Relaxed structures from a DFT study of interstitial O in amorphous In-Ga-Zn oxide (In:Ga:Zn = 3:2:1)

They can include metastable forms and reference structures, such as a clean host or a free molecule. Learned potentials proposed many of the starting structures, and made any amorphous part.

A periodic cell (Ga24In36O103Zn12), relaxed in r2SCAN:
175
Lattice="12.9878 0 0 0 12.9878 0 0 0 12.9878" pbc="T T T"
O 10.215 11.459 0.111
O 0.66 11.79 0.095
In 0.271 4.407 0.171
O 8.997 9.183 0.414
Ga 10.318 0.315 0.461
O 0.656 2.419 0.813
O 12.33 9.465 0.765
In 2.693 11.951 0.83
O 2.938 5.849 0.955
Ga 0.442 8.038 0.968
Ga 4.225 4.496 1.07
O 5.463 0.606 1.154
In 7.405 1.456 1.211
O 10.577 6.764 1.328
O 5.657 5.578 1.449
O 6.607 8.126 1.427
O 7.518 3.575 1.471
O 0.144 6.238 1.476
O 11.591 4.031 1.552
In 8.648 7.495 1.634
In 5.938 10.15 1.61
Ga 12.504 11.198 1.557
O 9.605 1.485 1.79
Zn 9.349 10.478 1.822
O 11.739 12.965 1.889
O 3.975 10.856 2.036
O 7.634 11.278 2.163
In 11.883 2.12 2.258
In 2.084 2.458 2.31
Ga 11.547 5.646 2.404
O 1.593 8.321 2.377
O 4.026 3.26 2.461
O 2.773 0.434 2.576
In 1.975 6.327 2.829
O 10.975 10.622 2.807
O 0.907 10.975 2.825
In 5.605 7.129 3.027
In 4.82 0.587 3.113
O 1.484 4.334 3.113
Ga 7.307 4.454 3.06
O 7.672 6.254 3.193
O 6.964 1.177 3.517
O 8.976 8.466 3.476
O 0.542 1.734 3.591
O 5.342 9.246 3.618
Zn 9.156 1.714 3.651
Zn 10.876 12.337 3.697
O 3.876 6.359 3.926
Ga 0.891 9.328 3.853
Ga 3.847 10.464 3.864
O 12.377 8.12 3.986
In 1.326 12.715 4.008
Zn 4.101 4.339 4.139
In 7.464 12.015 4.086
O 8.524 3.509 4.15
O 11.053 5.512 4.187
O 10.981 2.486 4.256
O 5.378 11.835 4.255
O 6.012 4.267 4.425
In 10.695 9.19 4.374
O 9.252 12.965 4.529
O 2.664 9.14 4.635
Ga 8.347 7.248 4.785
Ga 10.123 4.049 4.918
O 12.39 12.654 4.86
Zn 1.163 4.372 4.995
O 2.929 11.708 5.008
O 4.627 1.38 5.06
O 1.249 6.354 5.062
In 6.675 2.417 5.312
O 6.485 7.615 5.286
Ga 6.123 9.442 5.35
Zn 12.309 6.749 5.361
O 7.643 10.419 5.44
O 0.311 10.147 5.533
In 12.446 1.715 5.595
O 2.953 3.686 5.612
O 10.518 10.772 5.698
In 2.946 7.343 5.776
O 1.524 0.928 5.935
Ga 3.106 1.863 5.912
O 8.258 5.757 5.933
O 9.549 8.066 6.044
Zn 4.64 12.188 6.224
O 0.028 3.636 6.306
Ga 12.105 11.447 6.283
Zn 9.256 0.23 6.489
In 6.197 5.916 6.535
O 4.878 10.113 6.487
O 8.249 1.883 6.602
In 2.059 10.49 6.59
O 10.255 3.808 6.767
O 11.141 0.538 6.902
O 4.122 5.987 6.854
O 5.478 3.079 6.997
In 9.058 9.89 6.989
O 11.534 6.303 7.075
O 6.582 3.995 7.322
Ga 11.862 4.532 7.41
O 2.551 8.642 7.403
O 5.857 0.016 7.508
In 9.447 6.269 7.554
In 3.542 4.147 7.673
O 3.244 1.882 7.787
O 0.243 11.669 7.752
O 8.817 11.889 7.845
O 3.09 11.888 7.872
In 1.613 0.416 8.037
Ga 8.819 2.965 8.017
Zn 4.372 9.663 8.25
O 0.017 1.757 8.402
O 7.401 9.581 8.39
O 10.693 10.009 8.415
Ga 11.34 0.931 8.667
In 5.245 1.641 8.73
O 6.244 6.377 8.67
In 6.817 11.644 8.722
O 8.694 4.663 8.767
O 2.006 4.233 9.085
O 12.108 4.389 9.228
O 9.395 7.558 9.169
Zn 1.828 8.435 9.226
O 10.059 2.085 9.333
O 7.25 2.345 9.276
Ga 0.548 3.205 9.391
O 0.218 7.416 9.417
Ga 9.775 11.365 9.439
O 4.692 3.736 9.466
In 11.39 8.39 9.532
In 6.749 4.474 9.603
O 3.899 8.487 9.715
O 5.079 10.881 9.705
Ga 12.984 11.356 9.657
O 11.3 12.42 9.73
Ga 5.108 7.128 9.848
Ga 8.043 8.617 9.836
O 1.635 10.298 9.822
In 3.205 11.957 10.188
O 1.17 12.87 10.174
O 8.121 12.365 10.296
O 4.478 0.683 10.414
Zn 12.947 5.887 10.504
O 9.122 9.984 10.703
O 12.234 10.053 10.814
In 3.172 4.324 10.87
O 6.536 8.073 10.856
In 8.107 1.446 10.953
O 4.007 6.207 11.048
O 0.25 2.765 11.133
In 11.005 3.052 11.135
O 10.981 7.61 11.519
In 4.844 9.654 11.458
O 6.475 5.035 11.6
O 9.03 3.236 11.729
O 1.452 5.363 11.704
Zn 1.205 10.024 11.794
O 11.561 4.987 11.87
O 3.168 10.843 12.022
In 0.61 0.883 12.153
In 8.166 11.255 12.217
O 11.413 1.269 12.303
O 6.617 2.278 12.262
In 10.792 9.537 12.318
In 4.636 1.484 12.37
Ga 2.93 7 12.449
O 1.478 8.151 12.415
Ga 10.323 6.222 12.516
O 3.807 3.427 12.616
O 6.244 10.688 12.614
O 2.698 0.694 12.661
Ga 7.7 4.134 12.674
In 6.196 6.837 12.702
O 8.475 0.32 12.754
O 4.444 8.089 12.802
O 8.491 5.995 12.921

A periodic cell (Ga24In36O103Zn12), relaxed in HSE06:
175
Lattice="12.9878 0 0 0 12.9878 0 0 0 12.9878" pbc="T T T"
In 0.236 4.378 0.133
O 10.155 11.456 0.101
O 0.689 11.796 0.135
O 9.04 9.125 0.44
Ga 10.289 0.302 0.472
O 0.671 2.411 0.805
O 12.346 9.468 0.758
In 2.728 11.976 0.812
O 2.932 5.885 0.94
Ga 4.212 4.523 1.042
Ga 0.444 8.025 0.974
O 5.458 0.657 1.161
In 7.398 1.479 1.199
O 10.557 6.695 1.338
O 5.635 5.614 1.395
O 6.633 8.123 1.443
O 7.51 3.588 1.466
O 11.603 3.979 1.534
O 0.136 6.22 1.453
In 5.954 10.13 1.602
Ga 12.519 11.186 1.585
In 8.66 7.468 1.663
O 9.558 1.452 1.789
Zn 9.34 10.467 1.8
O 11.713 12.94 1.9
O 3.99 10.855 2.011
In 11.906 2.08 2.24
O 7.628 11.253 2.172
In 2.081 2.454 2.306
O 3.988 3.298 2.429
Ga 11.564 5.592 2.382
O 1.567 8.285 2.404
O 2.792 0.435 2.582
In 1.97 6.296 2.819
O 10.958 10.603 2.81
O 0.889 10.957 2.871
In 5.601 7.114 3.005
In 4.835 0.571 3.115
O 1.458 4.321 3.108
Ga 7.342 4.428 3.081
O 7.635 6.241 3.215
O 6.967 1.165 3.538
O 8.964 8.426 3.496
O 0.552 1.692 3.571
O 5.343 9.237 3.602
Zn 9.155 1.696 3.652
Zn 10.893 12.3 3.74
Ga 3.854 10.455 3.832
O 3.881 6.347 3.903
Ga 0.898 9.31 3.88
O 12.369 8.146 4.032
In 1.345 12.705 4.012
O 8.577 3.514 4.145
Zn 4.121 4.331 4.131
In 7.479 12.008 4.072
O 11.007 2.439 4.226
O 11.11 5.465 4.168
O 5.399 11.822 4.233
O 6.023 4.174 4.38
In 10.665 9.171 4.368
O 9.254 12.947 4.537
O 2.691 9.125 4.627
Ga 8.3 7.255 4.818
Ga 10.188 4.006 4.895
O 12.418 12.619 4.895
Zn 1.181 4.364 4.999
O 2.952 11.697 4.983
O 4.626 1.335 5.075
O 1.263 6.347 5.056
In 6.662 2.393 5.327
O 6.449 7.633 5.311
Ga 6.114 9.461 5.334
Zn 12.318 6.735 5.353
O 7.642 10.423 5.434
In 12.46 1.689 5.583
O 2.966 3.669 5.608
O 0.387 10.113 5.588
O 10.561 10.738 5.707
In 2.95 7.327 5.764
O 1.536 0.923 5.929
Ga 3.114 1.856 5.921
O 8.199 5.797 5.986
O 9.524 8.076 6.053
Zn 4.682 12.211 6.188
O 0 3.621 6.267
Ga 12.162 11.372 6.285
Zn 9.263 0.254 6.493
O 4.881 10.137 6.485
O 8.226 1.897 6.616
In 6.179 5.972 6.608
In 2.156 10.471 6.566
O 10.247 3.822 6.748
O 4.107 5.966 6.835
O 11.119 0.642 6.895
O 5.471 3.089 7.005
In 9.061 9.901 6.984
O 11.519 6.287 7.055
O 6.525 4.014 7.316
Ga 11.86 4.521 7.39
O 2.592 8.625 7.397
O 5.848 0.027 7.529
In 9.452 6.274 7.556
In 3.539 4.135 7.674
O 3.243 1.87 7.788
O 0.21 11.7 7.779
O 8.824 11.891 7.836
O 3.066 11.885 7.884
In 1.6 0.406 8.027
Ga 8.826 2.982 8.012
Zn 4.417 9.673 8.262
O 0.038 1.755 8.415
O 7.408 9.604 8.393
O 10.678 10.005 8.425
Ga 11.347 0.957 8.66
In 5.228 1.65 8.74
O 8.671 4.674 8.749
O 6.206 6.386 8.705
In 6.83 11.662 8.711
O 2.011 4.205 9.083
O 12.134 4.404 9.195
O 9.395 7.566 9.167
Zn 1.815 8.463 9.201
O 10.07 2.115 9.335
O 7.229 2.36 9.277
Ga 0.54 3.204 9.407
O 0.196 7.446 9.42
Ga 9.781 11.376 9.427
O 4.676 3.757 9.466
In 6.735 4.477 9.591
In 11.377 8.41 9.554
O 3.925 8.521 9.732
O 5.095 10.916 9.704
Ga 12.973 11.373 9.668
O 11.286 12.444 9.72
Ga 8.056 8.637 9.831
O 1.618 10.306 9.844
Ga 5.107 7.152 9.9
In 3.201 11.969 10.176
O 1.17 12.87 10.19
O 8.109 12.396 10.276
O 4.465 0.699 10.422
Zn 12.936 5.878 10.464
O 9.112 10.011 10.704
O 12.208 10.078 10.826
In 8.069 1.467 10.95
In 3.157 4.369 10.864
O 6.558 8.09 10.86
O 0.182 2.73 11.125
O 3.975 6.247 11.075
In 10.973 3.019 11.17
In 4.869 9.7 11.447
O 10.968 7.619 11.528
O 6.484 5.064 11.575
O 9.004 3.23 11.734
O 1.391 5.294 11.668
Zn 1.206 10.039 11.808
O 11.51 4.968 11.857
O 3.193 10.876 12.01
In 0.61 0.878 12.16
In 8.156 11.299 12.176
O 11.408 1.256 12.348
O 6.597 2.298 12.262
In 10.787 9.54 12.333
In 4.621 1.517 12.367
O 1.512 8.17 12.447
Ga 10.305 6.224 12.51
Ga 3 7.087 12.498
O 3.809 3.457 12.586
O 6.275 10.685 12.619
O 8.452 0.342 12.732
O 2.698 0.718 12.672
Ga 7.674 4.141 12.667
In 6.258 6.863 12.701
O 4.513 8.142 12.799
O 8.471 6.007 12.921

A periodic cell (Ga24In36O103Zn12, charge -1, net moment 1 μB), relaxed in r2SCAN:
175
Lattice="12.9878 0 0 0 12.9878 0 0 0 12.9878" pbc="T T T"
O 2.413 0.968 0.197
Ga 10.497 0.386 0.28
O 9.147 5.924 0.293
Ga 11.017 5.832 0.364
O 9.188 9.018 0.394
O 12.286 9.586 0.597
O 3.481 6.046 0.836
Ga 12.979 7.867 0.82
In 3.081 11.983 0.802
O 5.021 0.106 0.92
O 0.287 2.611 0.917
O 12.278 12.938 0.927
O 0.421 5.939 0.976
In 6.871 1.588 1.074
Ga 4.264 4.2 1.243
Ga 12.804 11.203 1.27
O 7.86 3.471 1.447
O 6.605 7.902 1.472
Zn 9.436 10.562 1.53
In 5.945 9.954 1.557
O 5.755 5.299 1.741
In 8.797 7.467 1.708
O 11.072 4.556 1.928
O 11.147 7.172 1.866
O 5.034 2.605 1.965
O 3.969 10.588 2.044
O 10.282 1.161 2.086
In 1.931 2.185 2.094
O 7.672 11.018 2.124
O 1.16 8.139 2.27
In 11.75 2.685 2.42
In 2.022 6.22 2.398
O 2.81 4.068 2.514
O 10.977 10.921 2.616
O 0.925 10.916 2.743
O 2.672 0.437 2.906
Ga 7.122 4.401 2.907
In 4.811 0.673 3.027
O 7.011 1.003 3.144
Ga 11.61 5.874 3.105
O 7.848 6.115 3.217
In 5.671 6.982 3.227
Zn 10.761 12.646 3.43
Zn 8.97 1.739 3.488
O 9.073 8.349 3.623
O 0.477 2.532 3.724
O 0.378 5.591 3.709
O 5.396 9.135 3.665
Ga 0.886 9.281 3.733
O 3.66 6.426 3.873
Ga 3.929 10.381 3.901
In 7.462 11.964 3.927
In 10.753 9.427 4.045
Zn 3.933 4.416 4.141
O 8.168 3.366 4.202
O 5.378 11.874 4.153
In 1.299 12.435 4.175
O 10.731 2.732 4.375
O 5.825 4.463 4.39
O 9.151 0.033 4.542
O 12.378 8.276 4.456
O 2.588 9.077 4.505
O 12.271 12.936 4.602
O 10.523 5.775 4.651
Ga 8.59 6.931 4.826
O 4.679 1.492 5.015
Zn 0.967 4.26 4.979
O 3.058 11.609 5.101
Ga 9.655 4.104 5.177
O 6.543 7.386 5.271
Ga 6.251 9.234 5.344
O 0.419 10.655 5.307
In 6.527 2.541 5.423
O 7.634 10.407 5.36
In 12.316 1.86 5.536
O 2.785 3.669 5.528
O 10.533 10.791 5.581
In 2.854 7.337 5.705
Ga 3.059 1.842 5.803
O 1.013 6.271 5.835
Zn 12.103 6.876 5.764
O 1.468 0.897 5.889
O 8.225 5.386 6.027
Zn 4.755 12.117 6.149
Ga 12.027 11.679 6.182
O 9.216 7.831 6.357
O 4.981 10.024 6.389
Zn 9.213 0.227 6.488
O 12.896 3.643 6.483
In 6.112 5.598 6.464
O 8.143 1.866 6.64
In 1.986 10.564 6.656
O 4.074 6.05 6.821
In 9.031 9.868 6.815
O 11.189 0.444 6.888
O 10.157 3.688 6.945
O 5.617 3.555 7.018
O 2.539 8.712 7.307
O 5.846 0.024 7.482
O 11.328 6.32 7.491
In 3.563 4.149 7.575
Ga 11.708 4.479 7.588
O 3.267 1.905 7.671
O 0.235 11.621 7.738
In 9.127 6.232 7.796
O 8.951 11.844 7.943
O 3.042 11.952 7.885
In 1.58 0.464 8.056
Ga 8.756 2.86 8.095
Zn 4.49 9.518 8.113
O 10.736 9.773 8.058
O 7.455 9.553 8.317
O 0.004 1.716 8.567
O 6.354 6.141 8.611
Ga 11.334 0.855 8.7
In 5.194 1.675 8.686
In 6.902 11.646 8.666
O 8.605 4.545 8.911
O 2.035 4.263 8.965
In 11.485 8.113 9.005
Zn 1.975 8.4 9.148
O 9.942 1.917 9.283
O 7.157 2.36 9.258
O 0.371 7.381 9.304
Ga 10.124 11.015 9.302
O 11.982 4.125 9.37
Ga 0.616 3.236 9.457
O 4.736 3.705 9.507
O 9.472 7.489 9.464
O 5.113 10.822 9.507
O 3.985 8.344 9.555
Ga 0.076 11.244 9.683
O 11.374 12.303 9.69
Ga 5.277 7.066 9.76
Ga 8.095 8.677 9.824
In 6.745 4.397 9.91
O 1.673 10.198 9.905
In 3.25 11.893 10.037
O 1.158 12.769 10.244
O 4.16 0.79 10.329
O 11.909 9.848 10.393
O 7.613 12.524 10.417
O 9.105 10.09 10.62
O 6.582 8.082 10.726
In 3.209 4.328 10.775
In 10.791 3.181 10.91
In 7.924 1.482 11.023
O 4.352 6.133 11.092
Zn 0.264 6.893 11.131
O 1.032 2.772 11.184
In 5.093 9.665 11.287
O 1.741 5.643 11.525
O 8.854 3.307 11.587
O 11.362 1.394 11.899
O 6.803 5.18 11.881
Zn 1.73 9.983 11.913
O 3.545 10.98 11.908
O 6.267 2.139 12.132
O 11.646 4.614 12.109
In 10.804 9.4 12.131
In 8.133 11.497 12.146
In 0.491 0.799 12.216
In 4.304 1.488 12.316
Ga 2.968 7.017 12.323
O 11.723 7.347 12.256
O 1.47 8.138 12.329
O 3.604 3.482 12.635
O 6.446 10.491 12.605
In 0.627 4.26 12.701
O 4.397 8.26 12.665
O 10.12 11.528 12.836
O 8.506 0.586 12.936
Ga 8.172 4.417 12.876
In 5.77 6.676 12.903
O 1.182 11.497 12.953

A periodic cell (Ga24In36O103Zn12, charge -1, net moment 1 μB), relaxed in HSE06:
175
Lattice="12.9878 0 0 0 12.9878 0 0 0 12.9878" pbc="T T T"
O 1.248 11.445 0.019
O 2.401 0.959 0.216
Ga 10.5 0.372 0.262
O 9.153 5.918 0.301
Ga 11.02 5.835 0.357
O 9.206 8.99 0.399
O 12.285 9.584 0.598
O 3.462 6.037 0.85
Ga 12.965 7.857 0.83
In 3.125 11.974 0.781
O 4.992 0.125 0.921
O 0.29 2.612 0.925
O 12.286 12.897 0.852
O 0.423 5.932 0.973
In 6.879 1.604 1.057
Ga 4.253 4.191 1.253
Ga 12.841 11.189 1.263
O 7.848 3.49 1.43
O 6.596 7.889 1.475
Zn 9.431 10.547 1.521
In 5.958 9.934 1.558
O 5.738 5.304 1.737
In 8.798 7.455 1.708
O 11.093 4.54 1.913
O 11.166 7.148 1.861
O 5.059 2.615 1.972
O 4 10.599 2.048
O 10.31 1.139 2.078
In 1.92 2.175 2.1
O 7.668 10.974 2.14
O 1.145 8.127 2.277
In 11.739 2.675 2.408
In 2 6.211 2.405
O 2.805 4.05 2.52
O 10.949 10.913 2.63
O 0.898 10.921 2.779
Ga 7.109 4.403 2.899
O 2.689 0.484 2.968
In 4.832 0.695 3.029
O 7.041 0.96 3.063
Ga 11.642 5.846 3.089
O 7.835 6.118 3.21
In 5.666 6.978 3.229
Zn 8.962 1.721 3.479
Zn 10.762 12.633 3.451
O 9.098 8.326 3.613
O 0.45 2.526 3.714
O 5.395 9.133 3.671
Ga 0.886 9.277 3.736
O 0.386 5.619 3.763
O 3.655 6.435 3.866
Ga 3.937 10.38 3.9
In 7.468 11.955 3.908
In 10.744 9.434 4.055
O 8.154 3.358 4.197
Zn 3.928 4.431 4.153
O 5.396 11.898 4.16
In 1.323 12.431 4.195
O 10.715 2.721 4.362
O 5.825 4.481 4.383
O 9.137 0.026 4.546
O 12.376 8.316 4.477
O 2.592 9.074 4.49
O 10.533 5.757 4.628
O 12.29 12.936 4.607
Ga 8.576 6.936 4.82
Zn 0.96 4.208 4.946
O 4.723 1.527 5.015
O 3.081 11.595 5.113
Ga 9.651 4.103 5.158
O 6.538 7.393 5.266
Ga 6.262 9.242 5.337
O 7.652 10.4 5.345
O 0.445 10.679 5.336
In 12.298 1.854 5.517
In 6.529 2.601 5.457
O 2.786 3.66 5.535
O 10.551 10.789 5.593
Zn 12.076 6.864 5.727
In 2.873 7.36 5.698
Ga 3.091 1.84 5.801
O 1.499 0.897 5.89
O 1.02 6.307 5.879
O 8.215 5.403 6.016
Zn 4.804 12.1 6.142
Ga 12.04 11.685 6.189
O 9.214 7.835 6.346
O 5.006 10.02 6.398
Zn 9.205 0.234 6.494
O 12.875 3.626 6.461
In 6.107 5.636 6.478
O 8.127 1.878 6.652
In 1.997 10.582 6.672
O 4.058 6.045 6.794
In 9.036 9.873 6.814
O 11.192 0.46 6.881
O 10.139 3.713 6.934
O 5.622 3.616 7.024
O 2.548 8.733 7.297
O 5.836 0.013 7.523
O 11.334 6.307 7.481
In 3.573 4.147 7.577
Ga 11.704 4.467 7.579
O 3.296 1.901 7.667
In 9.155 6.225 7.767
O 0.233 11.642 7.752
O 8.954 11.838 7.946
O 3.02 11.954 7.921
In 1.584 0.47 8.045
Ga 8.75 2.872 8.098
Zn 4.503 9.527 8.128
O 10.73 9.762 8.057
O 7.462 9.564 8.305
O 0.025 1.706 8.582
O 6.301 6.143 8.619
Ga 11.34 0.864 8.691
In 5.181 1.652 8.727
In 6.913 11.642 8.679
O 8.566 4.563 8.879
O 2.05 4.239 8.968
In 11.472 8.12 9.009
Zn 1.965 8.418 9.134
O 9.956 1.94 9.266
O 7.142 2.369 9.268
O 0.348 7.413 9.319
Ga 10.138 11.003 9.307
O 11.982 4.104 9.357
O 9.468 7.489 9.432
Ga 0.62 3.235 9.466
O 4.727 3.69 9.514
O 5.122 10.823 9.522
O 3.974 8.346 9.558
Ga 0.07 11.265 9.694
O 11.367 12.316 9.676
Ga 5.26 7.076 9.784
Ga 8.097 8.679 9.804
In 6.723 4.41 9.886
O 1.651 10.205 9.92
In 3.243 11.887 10.051
O 1.151 12.768 10.281
O 4.145 0.78 10.355
O 11.865 9.877 10.39
O 7.603 12.544 10.415
O 9.089 10.093 10.609
O 6.58 8.1 10.703
In 3.211 4.325 10.78
In 10.792 3.177 10.912
In 7.908 1.497 11.025
O 4.342 6.122 11.101
Zn 0.277 6.894 11.142
O 1.019 2.779 11.194
In 5.113 9.663 11.294
O 1.74 5.621 11.53
O 8.857 3.31 11.577
O 11.362 1.406 11.9
O 6.808 5.195 11.862
Zn 1.755 9.962 11.918
O 3.566 10.967 11.896
O 6.255 2.121 12.135
O 11.642 4.619 12.096
In 10.804 9.402 12.141
In 8.123 11.511 12.124
In 0.494 0.82 12.212
In 4.291 1.491 12.33
Ga 2.967 6.998 12.335
O 11.723 7.352 12.255
O 1.479 8.12 12.336
O 3.619 3.478 12.632
O 4.413 8.238 12.648
O 6.456 10.494 12.614
In 0.608 4.259 12.706
O 10.087 11.519 12.831
O 8.51 0.594 12.915
Ga 8.173 4.427 12.857
In 5.758 6.654 12.919

A periodic cell (Ga24In36O103Zn12, charge -2), relaxed in r2SCAN:
175
Lattice="12.9878 0 0 0 12.9878 0 0 0 12.9878" pbc="T T T"
O 2.42 0.965 0.114
Ga 10.493 0.369 0.259
O 9.183 5.924 0.287
Ga 11.067 5.817 0.391
O 9.191 9.003 0.41
O 12.276 9.587 0.639
O 0.31 2.63 0.837
In 3.099 12.006 0.797
O 5.045 0.141 0.871
O 0.349 5.953 0.931
O 3.349 6.005 0.913
Ga 12.978 7.875 0.862
O 12.282 12.932 0.877
In 6.87 1.598 1.03
Ga 4.233 4.223 1.248
Ga 12.827 11.209 1.267
O 7.858 3.474 1.435
O 6.635 7.902 1.474
In 5.946 9.932 1.544
Zn 9.433 10.547 1.542
O 5.729 5.329 1.704
In 8.827 7.441 1.727
O 5.079 2.637 1.948
O 11.043 4.48 1.89
O 11.138 7.117 1.924
In 1.949 2.124 2.004
O 3.984 10.595 2.022
O 10.274 1.112 2.07
O 7.662 11.023 2.098
O 1.133 8.101 2.341
In 11.78 2.618 2.357
O 2.802 3.985 2.533
In 1.887 6.117 2.474
O 10.959 10.905 2.638
O 2.741 0.353 2.776
O 0.914 10.939 2.763
Ga 7.085 4.391 2.884
In 4.835 0.703 3.003
O 7.022 0.982 3.094
Ga 11.579 5.759 3.141
O 7.809 6.102 3.21
In 5.639 6.984 3.219
Zn 8.963 1.722 3.443
O 0.446 1.971 3.524
Zn 10.756 12.627 3.454
O 9.073 8.329 3.638
O 5.391 9.154 3.646
O 0.296 5.315 3.675
Ga 0.903 9.309 3.772
O 3.626 6.412 3.897
Ga 3.93 10.429 3.881
In 7.463 11.953 3.911
In 10.766 9.387 4.05
Zn 3.907 4.411 4.14
O 5.38 11.902 4.145
In 1.265 12.554 4.106
O 8.155 3.335 4.18
O 10.77 2.724 4.339
O 5.807 4.441 4.371
O 9.138 0.031 4.539
O 12.401 8.259 4.489
O 2.622 9.123 4.529
O 10.376 5.721 4.594
O 12.232 12.861 4.674
Ga 8.646 6.859 4.806
O 4.643 1.541 4.988
Ga 9.642 4.051 5.147
O 3.038 11.683 5.06
Zn 1.023 4.69 5.343
O 6.489 7.383 5.256
Ga 6.247 9.23 5.326
O 7.638 10.398 5.342
O 0.422 10.621 5.315
In 6.515 2.559 5.42
In 12.363 1.865 5.474
O 2.764 3.732 5.571
O 10.533 10.742 5.598
Ga 3.039 1.901 5.815
In 2.906 7.388 5.754
O 1.46 0.935 5.893
Zn 12.354 7.036 5.942
O 8.187 5.354 6.048
Zn 4.75 12.138 6.128
O 1.151 6.431 6.18
Ga 12.025 11.648 6.189
O 9.148 7.808 6.364
O 5.015 10.066 6.39
Zn 9.22 0.234 6.481
O 12.888 3.636 6.489
In 6.12 5.617 6.469
O 8.132 1.868 6.627
In 2.011 10.614 6.614
In 9.015 9.845 6.813
O 11.174 0.461 6.894
O 10.147 3.671 6.921
O 4.128 6.098 6.886
O 5.61 3.559 7.023
O 2.64 8.819 7.349
O 5.841 0.038 7.467
O 11.321 6.337 7.473
In 3.58 4.196 7.595
Ga 11.677 4.492 7.563
O 3.256 1.937 7.677
O 0.23 11.628 7.74
In 9.11 6.232 7.795
O 8.929 11.835 7.927
O 3.038 11.992 7.879
In 1.569 0.482 8.056
Ga 8.756 2.86 8.079
Zn 4.479 9.521 8.11
O 10.707 9.757 8.086
O 7.449 9.543 8.338
O 12.986 1.723 8.577
O 6.386 6.138 8.643
In 6.88 11.64 8.649
Ga 11.326 0.858 8.692
In 5.191 1.694 8.662
O 8.635 4.536 8.92
O 2.04 4.296 8.965
In 11.466 8.114 9.057
Zn 1.971 8.41 9.127
O 7.159 2.361 9.238
O 9.928 1.913 9.284
O 11.969 4.135 9.339
O 0.364 7.411 9.332
Ga 10.088 11.029 9.295
Ga 0.614 3.269 9.422
O 4.744 3.72 9.518
O 9.461 7.473 9.482
O 5.102 10.818 9.503
O 3.999 8.334 9.593
Ga 0.067 11.242 9.681
O 11.356 12.301 9.683
Ga 5.281 7.046 9.777
Ga 8.092 8.669 9.843
In 6.769 4.386 9.922
O 1.674 10.206 9.912
In 3.244 11.894 10.028
O 1.143 12.771 10.245
O 4.164 0.789 10.296
O 11.923 9.852 10.418
O 7.622 12.51 10.398
O 9.104 10.085 10.629
In 3.213 4.347 10.778
O 6.587 8.063 10.765
In 10.796 3.196 10.89
In 7.95 1.473 10.988
O 1.041 2.798 11.141
O 4.389 6.124 11.146
Zn 0.281 6.95 11.17
In 5.067 9.642 11.284
O 1.761 5.681 11.514
O 8.868 3.294 11.585
O 11.349 1.399 11.879
O 6.86 5.184 11.872
Zn 1.74 9.984 11.914
O 3.552 10.982 11.899
O 6.283 2.154 12.077
O 11.653 4.641 12.063
In 8.119 11.492 12.146
In 0.482 0.828 12.174
In 10.805 9.403 12.151
In 4.321 1.503 12.271
O 11.714 7.376 12.271
Ga 2.975 7.012 12.404
O 1.484 8.153 12.383
O 3.607 3.484 12.63
O 6.438 10.472 12.586
In 0.635 4.288 12.657
O 4.416 8.242 12.719
O 10.107 11.515 12.837
O 8.505 0.581 12.905
Ga 8.219 4.418 12.877
In 5.862 6.707 12.865
O 1.205 11.481 12.969
